Relaxed structures from a DFT study of Y on Ga's site at the coherent twin boundary on (111) in GaP (F-43m); a rotation twin

They can include metastable forms, forms that only their symmetry keeps from distorting, and reference structures, such as a clean host or a free molecule. Many lattices were held, and may come from another functional. Learned potentials proposed many of the starting structures, and made any amorphous part.

A periodic cell with the fault and a point defect at one site (143 Ga, 144 P and 1 Y atoms), relaxed in r2SCAN:
288
Lattice="11.5961 -6.695 0 0 13.3901 0 0 0 37.8991" pbc="T T T"
P 5.797 -3.345 2.346
P 9.665 -3.347 2.345
P 0 0.001 2.348
P 3.865 0.001 2.348
P 7.731 0.001 2.348
P 1.933 3.348 2.348
P 5.797 3.348 2.348
P 9.661 3.348 2.345
P 0 6.694 2.345
P 3.865 6.696 2.348
P 7.73 6.694 2.345
P 1.933 10.045 2.345
Ga 7.731 -4.463 3.125
Ga 1.933 -1.115 3.135
Ga 5.798 -1.114 3.135
Ga 9.664 -1.116 3.133
Ga 0.001 2.233 3.135
Ga 3.865 2.232 3.136
Ga 7.73 2.232 3.135
Ga 1.933 5.579 3.135
Ga 5.798 5.58 3.135
Ga 9.662 5.579 3.133
Ga 0 8.928 3.125
Ga 3.865 8.928 3.133
P 7.731 -4.462 5.486
P 1.932 -1.115 5.5
P 5.798 -1.114 5.5
P 9.664 -1.115 5.497
P 0 2.232 5.5
P 3.866 2.232 5.501
P 7.73 2.232 5.5
P 1.933 5.58 5.5
P 5.797 5.58 5.5
P 9.662 5.58 5.498
P 0 8.928 5.486
P 3.865 8.928 5.497
Ga 9.659 -5.577 6.279
Ga 3.865 -2.231 6.286
Ga 7.732 -2.235 6.279
Ga 1.934 1.117 6.29
Ga 5.798 1.117 6.29
Ga 9.668 1.119 6.279
Ga 0 4.464 6.286
Ga 3.865 4.464 6.29
Ga 7.731 4.464 6.286
Ga 1.929 7.815 6.279
Ga 5.802 7.815 6.279
Ga -0.001 11.155 6.279
P 7.735 -2.24 8.641
P 9.674 1.118 8.641
P 11.593 4.454 8.641
P 1.927 7.819 8.641
P 5.805 7.819 8.641
P 9.654 7.813 8.641
P 3.865 -2.231 8.65
P 1.93 1.114 8.654
P 5.803 1.114 8.655
P 0 4.464 8.65
P 3.866 4.468 8.654
P 7.731 4.464 8.651
Ga 5.8 -3.343 9.445
Ga 9.667 -3.35 9.445
Ga 3.866 -0.002 9.446
Ga 7.749 -0.009 9.417
Ga 1.931 3.349 9.446
Ga 5.801 3.349 9.445
Ga 9.661 3.345 9.446
Ga 0.004 6.694 9.445
Ga 3.866 6.715 9.417
Ga 7.727 6.695 9.446
Ga 11.58 6.686 9.417
Ga 1.932 10.047 9.445
P 9.668 -3.353 11.826
P 5.801 -3.342 11.825
P 3.866 0 11.826
P 7.765 -0.019 11.782
P 1.934 3.347 11.825
P 5.798 3.347 11.825
P 9.66 3.342 11.826
P 0.007 6.695 11.825
P 3.866 6.733 11.782
P 7.724 6.695 11.826
P 11.563 6.676 11.782
P 1.93 10.048 11.825
Ga 3.865 -2.231 12.62
Ga 7.737 -2.235 12.617
Ga 1.89 1.091 12.562
Ga 5.841 1.091 12.562
Ga 9.67 1.112 12.618
Ga 0.001 4.463 12.62
Ga 3.865 4.512 12.562
Ga 7.73 4.463 12.62
Ga 11.59 4.46 12.617
Ga 1.933 7.818 12.617
Ga 5.798 7.818 12.617
Ga 9.657 7.807 12.617
P 1.721 0.993 14.898
P 6.012 0.991 14.898
P 3.865 4.709 14.898
P 7.763 -2.262 14.986
P 3.865 -2.228 14.99
P 9.705 1.102 14.987
P 11.563 4.434 14.987
P 0.004 4.46 14.99
P 7.726 4.46 14.99
P 9.622 7.797 14.987
P 1.922 7.853 14.986
P 5.807 7.854 14.987
Ga 7.731 -4.464 15.787
Ga 11.529 -4.471 15.778
Ga 5.837 -1.173 15.778
Ga 9.67 -1.121 15.782
Y 3.868 2.231 15.796
Ga 7.798 2.224 15.778
Ga 1.903 5.64 15.778
Ga 5.825 5.641 15.778
Ga 9.656 5.575 15.783
Ga 0 8.927 15.787
Ga 3.864 8.933 15.782
Ga 1.893 12.219 15.778
P 7.731 -4.465 18.156
P 5.798 -1.119 18.153
P 9.665 -1.118 18.152
P -0.001 2.232 18.153
P 7.732 2.231 18.153
P 1.931 5.579 18.153
P 5.798 5.579 18.154
P 9.661 5.577 18.152
P -0.001 8.926 18.157
P 3.865 8.928 18.152
P 1.933 12.272 18.154
P 3.864 2.231 18.434
Ga 9.662 -3.349 18.948
Ga 7.732 -0.002 18.943
Ga 11.595 0 18.947
Ga 9.664 3.346 18.948
Ga 3.864 6.696 18.943
Ga 7.73 6.695 18.948
Ga 11.594 6.693 18.943
Ga 1.931 10.041 18.948
Ga 5.798 10.04 18.947
Ga 3.866 -0.041 19.013
Ga 1.898 3.367 19.014
Ga 5.831 3.366 19.013
P 9.662 -3.346 21.316
P 7.731 -0.001 21.311
P 11.593 -0.001 21.316
P 9.665 3.349 21.316
P 3.865 6.694 21.311
P 7.733 6.694 21.316
P 1.934 10.039 21.317
P 5.797 10.039 21.316
P 0 13.389 21.311
P 3.866 -0.032 21.366
P 1.906 3.361 21.366
P 5.825 3.362 21.366
Ga 9.664 -5.578 22.102
Ga 7.729 -2.233 22.103
Ga 11.576 -2.221 22.136
Ga 1.929 1.112 22.111
Ga 5.802 1.113 22.111
Ga 9.662 1.117 22.103
Ga 3.865 4.467 22.111
Ga 7.751 4.474 22.135
Ga 1.931 7.808 22.103
Ga 5.799 7.808 22.102
Ga 3.866 11.134 22.135
Ga 0.002 11.157 22.103
P 9.665 -5.58 24.47
P 7.73 -2.232 24.47
P 11.587 -2.227 24.494
P 1.931 1.114 24.477
P 5.8 1.114 24.477
P 9.662 1.115 24.47
P 3.865 4.465 24.477
P 7.74 4.468 24.493
P 1.933 7.809 24.47
P 5.798 7.809 24.47
P 3.866 11.147 24.493
P 0.001 11.158 24.47
Ga 7.731 -4.464 25.256
Ga 11.594 -4.464 25.263
Ga 5.799 -1.118 25.263
Ga 9.655 -1.113 25.269
Ga 3.865 2.231 25.259
Ga 7.733 2.231 25.263
Ga 1.932 5.58 25.263
Ga 5.799 5.581 25.263
Ga 9.671 5.583 25.269
Ga 0 8.926 25.256
Ga 3.865 8.917 25.269
Ga 1.932 12.271 25.263
P 7.731 -4.464 27.621
P 5.798 -1.116 27.627
P 9.659 -1.114 27.63
P -0.001 2.231 27.626
P 3.865 2.231 27.623
P 7.731 2.231 27.627
P 1.933 5.58 27.627
P 5.798 5.579 27.627
P 9.667 5.581 27.63
P -0.001 8.926 27.621
P 3.865 8.922 27.63
P 1.932 12.273 27.626
Ga 5.798 -3.349 28.416
Ga 9.662 -3.348 28.417
Ga 0.002 0.001 28.422
Ga 3.864 -0.001 28.416
Ga 7.728 0.001 28.422
Ga 1.932 3.347 28.416
Ga 5.798 3.347 28.416
Ga 9.664 3.348 28.417
Ga -0.001 6.695 28.417
Ga 3.865 6.692 28.422
Ga 7.731 6.696 28.417
Ga 1.931 10.041 28.417
P 5.799 -3.348 30.793
P 9.663 -3.349 30.793
P 0.001 0 30.797
P 3.865 0 30.793
P 7.731 0 30.797
P 1.933 3.347 30.793
P 5.798 3.347 30.793
P 9.664 3.347 30.793
P 0 6.695 30.793
P 3.866 6.694 30.797
P 7.731 6.695 30.793
P 1.932 10.042 30.793
Ga 7.731 -4.464 31.582
Ga 1.934 -1.116 31.582
Ga 5.798 -1.116 31.582
Ga 9.664 -1.117 31.581
Ga 0.001 2.232 31.582
Ga 3.866 2.231 31.581
Ga 7.731 2.232 31.582
Ga 1.933 5.578 31.582
Ga 5.799 5.578 31.582
Ga 9.663 5.578 31.581
Ga 0 8.926 31.582
Ga 3.866 8.927 31.581
P 7.73 -4.464 33.945
P 1.932 -1.116 33.945
P 5.798 -1.116 33.945
P 9.664 -1.116 33.944
P 0 2.231 33.945
P 3.865 2.231 33.945
P 7.731 2.231 33.945
P 1.932 5.579 33.945
P 5.798 5.579 33.945
P 9.663 5.579 33.944
P 0 8.926 33.945
P 3.865 8.927 33.944
Ga 9.663 -5.58 34.73
Ga 3.865 -2.231 34.73
Ga 7.731 -2.232 34.731
Ga 1.933 1.116 34.73
Ga 5.798 1.115 34.731
Ga 9.663 1.115 34.731
Ga 0 4.463 34.73
Ga 3.865 4.463 34.731
Ga 7.731 4.463 34.73
Ga 1.933 7.811 34.73
Ga 5.798 7.811 34.731
Ga 0 11.158 34.731
P 9.663 -5.579 37.095
P 3.865 -2.231 37.094
P 7.731 -2.231 37.095
P 1.933 1.116 37.095
P 5.798 1.116 37.095
P 9.663 1.116 37.095
P 0.001 4.463 37.094
P 3.865 4.464 37.095
P 7.73 4.463 37.094
P 1.933 7.811 37.095
P 5.798 7.811 37.095
P -0.001 11.159 37.095
Ga 5.798 -3.347 37.881
Ga 9.664 -3.347 37.88
Ga 0 0 37.882
Ga 3.865 0.001 37.882
Ga 7.731 0 37.882
Ga 1.933 3.348 37.882
Ga 5.798 3.347 37.882
Ga 9.662 3.348 37.88
Ga 0 6.694 37.881
Ga 3.865 6.695 37.882
Ga 7.73 6.695 37.88
Ga 1.933 10.044 37.88

A periodic cell with the fault and a point defect at one site (143 Ga, 144 P and 1 Y atoms), relaxed in r2SCAN:
288
Lattice="11.5961 -6.695 0 0 13.3901 0 0 0 37.8991" pbc="T T T"
P 9.621 -3.335 2.348
P 3.865 -0.242 2.258
P 11.563 0.03 2.347
P 9.704 3.361 2.348
P 1.721 3.469 2.256
P 6.008 3.468 2.257
P 7.761 6.724 2.348
P 1.923 10.001 2.347
P 5.806 10 2.347
P 0.004 0.003 2.353
P 7.725 0.002 2.353
P 3.864 6.69 2.353
Ga 7.73 -4.463 3.148
Ga 11.529 -4.456 3.139
Ga 5.824 -1.178 3.139
Ga 9.656 -1.112 3.144
Ga 7.797 2.239 3.139
Ga 1.891 5.633 3.139
Ga 5.837 5.632 3.139
Ga 9.669 5.583 3.144
Ga -0.001 8.927 3.148
Ga 3.864 8.919 3.144
Ga 1.905 12.213 3.139
Y 3.864 2.233 3.162
P 11.594 -4.464 5.515
P 5.797 -1.118 5.514
P 9.659 -1.115 5.513
P 7.729 2.231 5.515
P 11.594 2.232 5.517
P 1.93 5.58 5.514
P 5.796 5.579 5.514
P 9.664 5.581 5.513
P 3.863 8.923 5.513
P 7.729 8.926 5.517
P 1.931 12.273 5.514
P 3.864 2.23 5.799
Ga 9.661 -5.579 6.308
Ga 7.73 -2.233 6.308
Ga 11.592 -2.231 6.305
Ga 9.662 1.116 6.308
Ga 7.732 4.465 6.305
Ga 11.594 4.462 6.308
Ga 1.93 7.811 6.308
Ga 5.797 7.81 6.308
Ga 3.863 11.155 6.305
Ga 1.897 1.096 6.375
Ga 5.831 1.094 6.374
Ga 3.863 4.502 6.373
P 7.733 -2.232 8.676
P 11.594 -2.233 8.673
P 1.904 1.099 8.725
P 5.823 1.099 8.725
P 9.664 1.112 8.675
P 3.864 4.494 8.724
P 7.73 4.463 8.673
P 11.59 4.463 8.675
P 1.933 7.813 8.676
P 5.794 7.813 8.675
P 9.66 7.807 8.676
P 3.863 11.157 8.673
Ga 9.662 -3.352 9.468
Ga 5.799 -3.346 9.468
Ga 3.864 -0.005 9.476
Ga 7.75 -0.013 9.501
Ga 1.928 3.349 9.476
Ga 5.8 3.349 9.475
Ga 9.661 3.343 9.468
Ga 0.002 6.695 9.468
Ga 3.864 6.718 9.501
Ga 7.726 6.696 9.468
Ga 11.574 6.682 9.5
Ga 1.927 10.044 9.468
P 9.664 -3.35 11.848
P 5.799 -3.347 11.847
P 9.662 3.345 11.847
P 0.001 6.695 11.847
P 7.728 6.694 11.847
P 1.931 10.043 11.847
P 3.865 -0.003 11.854
P 7.739 -0.006 11.87
P 1.931 3.347 11.854
P 5.799 3.348 11.853
P 3.865 6.704 11.87
P 11.587 6.689 11.87
Ga 7.732 -2.238 12.645
Ga 11.594 -2.232 12.64
Ga 1.931 1.114 12.64
Ga 5.799 1.114 12.64
Ga 9.668 1.116 12.645
Ga 3.865 4.464 12.64
Ga 7.731 4.463 12.64
Ga 11.593 4.457 12.645
Ga 1.928 7.815 12.645
Ga 5.801 7.814 12.645
Ga 9.657 7.811 12.645
Ga 3.865 11.156 12.64
P 9.661 -5.579 15.008
P 7.731 -2.236 15.007
P 1.933 1.115 15.004
P 5.799 1.115 15.004
P 9.667 1.116 15.008
P -0.001 4.463 15.003
P 3.866 4.463 15.004
P 7.732 4.463 15.003
P 1.93 7.812 15.008
P 5.801 7.812 15.008
P 0 11.155 15.008
P 3.866 11.156 15.003
Ga 7.731 -4.465 15.798
Ga 1.933 -1.118 15.789
Ga 5.798 -1.117 15.789
Ga 9.663 -1.117 15.791
Ga 0 2.231 15.789
Ga 3.865 2.23 15.79
Ga 7.732 2.231 15.79
Ga 1.933 5.578 15.79
Ga 5.799 5.579 15.79
Ga 9.663 5.578 15.791
Ga 0 8.926 15.799
Ga 3.865 8.925 15.791
P 7.732 -4.465 18.161
P 1.933 -1.117 18.154
P 5.799 -1.117 18.154
P 9.665 -1.118 18.156
P 0.001 2.23 18.154
P 3.866 2.23 18.154
P 7.731 2.23 18.155
P 1.933 5.578 18.155
P 5.799 5.578 18.155
P 9.664 5.577 18.156
P 0.001 8.926 18.161
P 3.866 8.925 18.156
Ga 5.798 -3.348 18.943
Ga 9.665 -3.349 18.943
Ga 0.001 -0.001 18.941
Ga 3.866 -0.002 18.941
Ga 7.732 -0.002 18.941
Ga 1.934 3.346 18.941
Ga 5.799 3.346 18.941
Ga 9.663 3.346 18.943
Ga 0.001 6.693 18.943
Ga 3.866 6.693 18.941
Ga 7.731 6.693 18.943
Ga 1.934 10.042 18.943
P 5.798 -3.347 21.307
P 9.665 -3.348 21.307
P 0 -0.001 21.306
P 3.866 0 21.306
P 7.731 -0.001 21.306
P 1.933 3.347 21.306
P 5.798 3.347 21.306
P 9.663 3.347 21.307
P 0.001 6.694 21.307
P 3.866 6.695 21.306
P 7.731 6.694 21.307
P 1.933 10.043 21.307
Ga 9.664 -5.58 22.093
Ga 3.866 -2.231 22.093
Ga 7.732 -2.232 22.093
Ga 1.933 1.115 22.092
Ga 5.799 1.115 22.093
Ga 9.664 1.115 22.093
Ga 0.001 4.462 22.093
Ga 3.866 4.463 22.093
Ga 7.731 4.463 22.093
Ga 1.933 7.811 22.093
Ga 5.798 7.811 22.093
Ga 0 11.158 22.093
P 9.664 -5.579 24.457
P 3.866 -2.231 24.457
P 7.731 -2.231 24.457
P 1.933 1.116 24.457
P 5.799 1.116 24.457
P 9.664 1.116 24.457
P 0.001 4.463 24.457
P 3.866 4.463 24.458
P 7.731 4.463 24.456
P 1.934 7.811 24.457
P 5.798 7.811 24.457
P 0 11.159 24.457
Ga 7.732 -4.463 25.243
Ga 1.934 -1.116 25.243
Ga 5.798 -1.116 25.243
Ga 9.664 -1.116 25.244
Ga 0 2.233 25.243
Ga 3.865 2.232 25.244
Ga 7.732 2.232 25.243
Ga 1.933 5.579 25.243
Ga 5.799 5.58 25.243
Ga 9.663 5.579 25.244
Ga 0.001 8.927 25.243
Ga 3.866 8.927 25.244
P 7.732 -4.463 27.606
P 1.935 -1.116 27.606
P 5.797 -1.115 27.606
P 9.664 -1.115 27.607
P 0.001 2.234 27.606
P 3.866 2.232 27.608
P 7.731 2.234 27.606
P 1.933 5.579 27.606
P 5.8 5.579 27.606
P 9.664 5.58 27.607
P 0.001 8.928 27.606
P 3.866 8.928 27.607
Ga 5.8 -3.347 28.398
Ga 9.664 -3.347 28.399
Ga 0.002 0.001 28.393
Ga 3.866 0.001 28.4
Ga 7.73 0.002 28.394
Ga 1.934 3.348 28.4
Ga 5.798 3.348 28.4
Ga 9.665 3.348 28.399
Ga 0.001 6.696 28.398
Ga 3.866 6.694 28.394
Ga 7.732 6.697 28.399
Ga 1.933 10.043 28.399
P 5.799 -3.347 30.775
P 9.664 -3.347 30.776
P 0.005 0.003 30.768
P 3.866 0.001 30.777
P 7.728 0.003 30.768
P 1.934 3.348 30.777
P 5.798 3.348 30.777
P 9.665 3.349 30.776
P 0 6.696 30.775
P 3.866 6.691 30.768
P 7.732 6.697 30.776
P 1.933 10.043 30.776
Ga 7.732 -4.462 31.567
Ga 1.933 -1.115 31.563
Ga 5.8 -1.114 31.563
Ga 9.658 -1.111 31.555
Ga 0.001 2.232 31.563
Ga 3.866 2.233 31.569
Ga 7.732 2.232 31.562
Ga 1.934 5.581 31.562
Ga 5.799 5.581 31.563
Ga 9.671 5.584 31.555
Ga 0.001 8.928 31.567
Ga 3.866 8.92 31.555
P 7.731 -4.462 33.933
P 1.935 -1.116 33.926
P 5.797 -1.116 33.925
P 9.649 -1.106 33.914
P 0.001 2.235 33.926
P 3.866 2.233 33.934
P 7.731 2.235 33.925
P 1.932 5.58 33.925
P 5.801 5.579 33.926
P 9.679 5.589 33.915
P 0 8.928 33.933
P 3.866 8.91 33.914
Ga 9.667 -5.575 34.719
Ga 7.728 -2.23 34.719
Ga 11.579 -2.22 34.687
Ga 1.931 1.116 34.718
Ga 5.801 1.115 34.718
Ga 9.661 1.12 34.719
Ga 3.866 4.467 34.718
Ga 7.749 4.475 34.688
Ga 1.932 7.808 34.719
Ga 5.8 7.807 34.719
Ga 3.866 11.139 34.688
Ga 0.004 11.16 34.719
P 11.565 -2.212 37.041
P 7.763 4.483 37.042
P 3.865 11.122 37.042
P 9.667 -5.574 37.087
P 7.725 -2.23 37.087
P 1.933 1.116 37.085
P 5.799 1.116 37.085
P 9.659 1.121 37.087
P 3.866 4.465 37.085
P 1.931 7.806 37.087
P 5.799 7.806 37.087
P 0.005 11.161 37.087
Ga 3.866 -0.048 37.82
Ga 1.891 3.373 37.818
Ga 5.84 3.372 37.819
Ga 9.658 -3.343 37.876
Ga 0.001 0.001 37.881
Ga 7.73 0.001 37.881
Ga 11.59 0.004 37.875
Ga 9.669 3.351 37.876
Ga 3.865 6.695 37.881
Ga 7.736 6.699 37.876
Ga 1.933 10.037 37.875
Ga 5.798 10.037 37.875

A periodic cell with the fault and a point defect at one site (143 Ga, 144 P and 1 Y atoms), relaxed in r2SCAN:
288
Lattice="11.5961 -6.695 0 0 13.3901 0 0 0 37.8991" pbc="T T T"
Y 0 0.005 0.008
P 5.799 -3.342 2.359
P 9.665 -3.34 2.359
P 3.869 0.004 2.359
P 7.733 0.005 2.363
P 1.935 3.355 2.359
P 5.8 3.353 2.359
P 9.663 3.352 2.36
P 0.002 6.7 2.359
P 3.867 6.701 2.363
P 7.73 6.699 2.359
P 1.936 10.047 2.36
P 0.002 0.006 2.645
Ga 7.732 -4.458 3.15
Ga 3.867 2.237 3.15
Ga 0.002 8.932 3.15
Ga 1.97 -1.13 3.22
Ga 5.801 -1.111 3.154
Ga 9.665 -1.109 3.154
Ga 7.732 2.236 3.154
Ga 0.002 2.278 3.22
Ga 1.935 5.586 3.154
Ga 5.799 5.584 3.154
Ga 9.63 5.565 3.22
Ga 3.868 8.932 3.154
P 7.734 -4.459 5.518
P 5.804 -1.115 5.523
P 9.667 -1.106 5.523
P 3.867 2.236 5.518
P 7.728 2.235 5.523
P 1.933 5.589 5.523
P 5.797 5.58 5.523
P 0.002 8.932 5.518
P 3.873 8.93 5.523
P 1.962 -1.127 5.572
P 0.002 2.267 5.572
P 9.638 5.568 5.572
Ga 9.662 -5.573 6.318
Ga 3.889 -2.239 6.341
Ga 7.738 -2.227 6.309
Ga 1.939 1.122 6.318
Ga 5.798 1.116 6.309
Ga 9.664 1.125 6.309
Ga 0.003 4.492 6.341
Ga 3.863 4.468 6.309
Ga 7.712 4.456 6.34
Ga 1.937 7.82 6.309
Ga 5.803 7.811 6.309
Ga 0.002 11.159 6.318
P 9.664 -5.575 8.682
P 3.879 -2.235 8.697
P 7.736 -2.229 8.675
P 1.938 1.12 8.682
P 5.8 1.117 8.675
P 9.665 1.121 8.675
P 0.003 4.479 8.697
P 3.866 4.466 8.675
P 7.722 4.46 8.697
P 1.936 7.816 8.676
P 5.802 7.812 8.675
P 0.003 11.16 8.682
Ga 5.81 -3.35 9.479
Ga 9.666 -3.342 9.474
Ga 0.003 0.003 9.47
Ga 3.87 0.002 9.474
Ga 7.734 0.003 9.468
Ga 5.791 3.345 9.479
Ga 1.935 3.353 9.474
Ga 9.665 3.35 9.474
Ga 0.003 6.709 9.479
Ga 3.869 6.698 9.468
Ga 7.732 6.697 9.474
Ga 1.938 10.045 9.474
P 0.001 0 11.847
P 3.867 -0.001 11.85
P 7.732 0 11.846
P 1.933 3.348 11.85
P 9.664 3.347 11.85
P 3.866 6.695 11.846
P 7.731 6.694 11.85
P 1.934 10.042 11.85
P 5.803 -3.35 11.854
P 9.665 -3.347 11.85
P 5.795 3.345 11.853
P 0.001 6.7 11.854
Ga 9.664 -5.58 12.637
Ga 3.868 -2.233 12.636
Ga 7.733 -2.231 12.639
Ga 1.933 1.115 12.637
Ga 5.799 1.113 12.639
Ga 9.662 1.116 12.639
Ga 0.001 4.465 12.637
Ga 3.864 4.464 12.639
Ga 7.73 4.462 12.637
Ga 1.935 7.811 12.639
Ga 5.799 7.808 12.639
Ga 0.001 11.158 12.636
P 7.731 -2.235 15.002
P 1.932 1.112 15
P 5.798 1.112 15.002
P 9.663 1.113 15.002
P 0 4.46 15
P 3.865 4.46 15.002
P 7.73 4.46 15
P 1.933 7.808 15.002
P 5.798 7.807 15.002
P 9.664 7.807 15
P 0 11.155 14.999
P 3.866 11.155 15
Ga 5.798 -1.12 15.787
Ga 9.663 -1.119 15.787
Ga 0 2.228 15.786
Ga 3.865 2.228 15.786
Ga 7.73 2.228 15.787
Ga 1.932 5.576 15.787
Ga 5.798 5.575 15.787
Ga 9.663 5.575 15.785
Ga 0 8.924 15.786
Ga 3.865 8.923 15.787
Ga 7.731 8.923 15.786
Ga 1.933 12.27 15.786
P 5.797 -1.122 18.151
P 9.663 -1.122 18.151
P -0.001 2.226 18.15
P 3.864 2.226 18.15
P 7.73 2.226 18.151
P 1.932 5.573 18.151
P 5.797 5.573 18.151
P 9.663 5.573 18.15
P -0.001 8.921 18.151
P 3.865 8.921 18.151
P 7.73 8.921 18.15
P 1.932 12.268 18.15
Ga 9.663 -3.354 18.937
Ga 3.864 -0.006 18.936
Ga 7.73 -0.006 18.937
Ga 1.932 3.341 18.937
Ga 5.797 3.341 18.937
Ga 9.663 3.342 18.937
Ga -0.001 6.689 18.937
Ga 3.864 6.689 18.936
Ga 7.73 6.689 18.937
Ga 1.932 10.037 18.936
Ga 5.797 10.036 18.937
Ga -0.001 13.384 18.937
P 9.662 -3.353 21.301
P 3.864 -0.005 21.301
P 7.729 -0.005 21.301
P 11.595 -0.006 21.301
P 1.931 3.342 21.301
P 5.797 3.343 21.301
P 9.662 3.342 21.301
P 3.864 6.69 21.301
P 7.729 6.69 21.301
P 11.595 6.69 21.302
P 1.931 10.037 21.301
P 5.796 10.038 21.301
Ga 7.729 -2.237 22.087
Ga 11.594 -2.238 22.088
Ga 1.931 1.111 22.088
Ga 5.796 1.111 22.086
Ga 9.662 1.11 22.087
Ga 3.864 4.458 22.087
Ga 7.73 4.458 22.088
Ga 11.594 4.458 22.088
Ga 1.931 7.805 22.087
Ga 5.796 7.806 22.087
Ga 9.661 7.806 22.088
Ga 3.863 11.153 22.088
P 7.728 -2.236 24.451
P 11.595 -2.236 24.453
P 1.931 1.112 24.453
P 5.797 1.113 24.45
P 9.663 1.111 24.451
P 3.865 4.459 24.451
P 7.729 4.46 24.452
P 11.595 4.459 24.453
P 1.93 7.806 24.451
P 5.796 7.808 24.451
P 9.661 7.807 24.453
P 3.863 11.155 24.452
Ga 11.594 -4.468 25.239
Ga 5.796 -1.118 25.236
Ga 9.66 -1.121 25.236
Ga 3.864 2.228 25.239
Ga 7.731 2.227 25.236
Ga 11.594 2.227 25.239
Ga 1.933 5.574 25.236
Ga 5.796 5.577 25.236
Ga 9.662 5.575 25.239
Ga 3.862 8.922 25.236
Ga 7.729 8.923 25.239
Ga 1.931 12.27 25.239
P 11.595 -4.466 27.603
P 5.797 -1.115 27.599
P 9.659 -1.119 27.599
P 3.866 2.231 27.602
P 7.732 2.228 27.599
P 11.595 2.227 27.603
P 1.934 5.576 27.599
P 5.796 5.58 27.599
P 9.663 5.577 27.602
P 3.862 8.923 27.599
P 7.727 8.926 27.603
P 1.931 12.272 27.603
Ga 9.662 -3.349 28.393
Ga 3.864 -0.002 28.393
Ga 7.729 -0.002 28.397
Ga 11.595 -0.009 28.386
Ga 1.931 3.346 28.393
Ga 5.803 3.349 28.386
Ga 9.662 3.345 28.393
Ga 3.864 6.693 28.397
Ga 7.729 6.693 28.393
Ga 11.594 6.693 28.397
Ga 1.931 10.04 28.393
Ga 5.79 10.045 28.386
P 5.782 -3.338 30.76
P 9.661 -3.348 30.77
P -0.001 0.001 30.775
P 3.865 0.003 30.769
P 7.73 0.001 30.775
P 1.934 3.347 30.769
P 9.665 3.347 30.769
P 5.813 3.357 30.759
P 0 6.678 30.76
P 3.865 6.696 30.776
P 7.73 6.698 30.769
P 1.93 10.042 30.769
Ga 7.712 -4.452 31.535
Ga 3.883 2.243 31.535
Ga 0 8.907 31.535
Ga 1.934 -1.116 31.562
Ga 5.795 -1.111 31.564
Ga 9.662 -1.119 31.564
Ga 0 2.235 31.562
Ga 7.735 2.233 31.564
Ga 1.934 5.576 31.564
Ga 5.801 5.584 31.564
Ga 9.661 5.579 31.562
Ga 3.86 8.928 31.564
P 7.699 -4.442 33.888
P 1.934 -1.113 33.928
P 5.794 -1.108 33.931
P 9.663 -1.118 33.931
P 0 2.236 33.928
P 7.737 2.237 33.931
P 3.897 2.253 33.888
P 1.935 5.577 33.931
P 5.803 5.586 33.931
P 9.663 5.583 33.928
P 0 8.894 33.888
P 3.86 8.932 33.931
Ga 9.623 -5.552 34.663
Ga 3.865 -2.227 34.724
Ga 7.726 -2.224 34.719
Ga 1.973 1.143 34.663
Ga 5.805 1.123 34.719
Ga 9.664 1.113 34.719
Ga 0.001 4.466 34.724
Ga 3.872 4.471 34.719
Ga 7.733 4.468 34.724
Ga 1.934 7.808 34.719
Ga 5.793 7.817 34.719
Ga 0 11.115 34.663
P 9.454 -5.452 37
P 2.143 1.242 37
P 0.001 10.92 37
P 3.863 -2.223 37.094
P 7.7 -2.196 37.09
P 5.839 1.135 37.09
P 9.656 1.08 37.09
P 0.001 4.464 37.094
P 3.898 4.499 37.09
P 7.735 4.471 37.094
P 1.943 7.775 37.09
P 5.759 7.831 37.09
Ga 5.793 -3.337 37.889
Ga 9.625 -3.288 37.883
Ga 3.932 0.013 37.883
Ga 7.732 0.007 37.892
Ga 9.637 3.293 37.883
Ga 1.973 3.406 37.883
Ga 5.806 3.358 37.889
Ga 0.002 6.693 37.889
Ga 3.867 6.702 37.892
Ga 7.666 6.708 37.883
Ga 1.961 9.988 37.884
